Relaxed structures: NiAl3 with Cu on 4 of 8 Ni sites and Pb on 2 of 24 Al sites

The cell and atoms relaxed within their starting symmetry. The learned potential PET-MAD chose the sites of any additives.

The crystal (Al22Cu4Ni4Pb2), relaxed in r2SCAN:
32
Lattice="8.3753 0.2229 -0.0132 -2.3648 7.8274 0.0085 -3.0169 -4.0212 7.509" pbc="T T T"
Al 4.389 2.085 0.353
Al 0.902 3.231 0.39
Al -1.022 6.046 0.369
Al 3.977 7.257 0.412
Al 3.999 -0.212 1.824
Al 0.179 0.312 1.84
Ni 6.222 1.401 1.849
Cu 2.292 1.639 1.895
Al -1.509 3.585 1.887
Pb 3.331 4.354 1.914
Cu 0.777 5.241 1.909
Ni 5.527 5.892 1.852
Al 6.42 -0.542 3.321
Al 0.793 3.16 3.328
Al 4.412 2.043 3.374
Al -1.051 6.026 3.415
Al 3.944 -1.721 4.147
Al -1.4 1.792 4.135
Al -3.197 4.62 4.145
Al 2.029 0.709 4.155
Pb 2.682 3.737 5.526
Cu -2.322 -1.634 5.607
Ni -3.154 2.661 5.609
Al -0.944 4.225 5.624
Ni 2.111 -1.213 5.653
Al -0.203 -0.355 5.701
Al 4.479 0.535 5.684
Cu 0.51 2.124 5.661
Al -0.931 -3.241 7.115
Al 3.969 -1.86 7.136
Al 2.123 0.736 7.133
Al -1.437 1.835 7.104
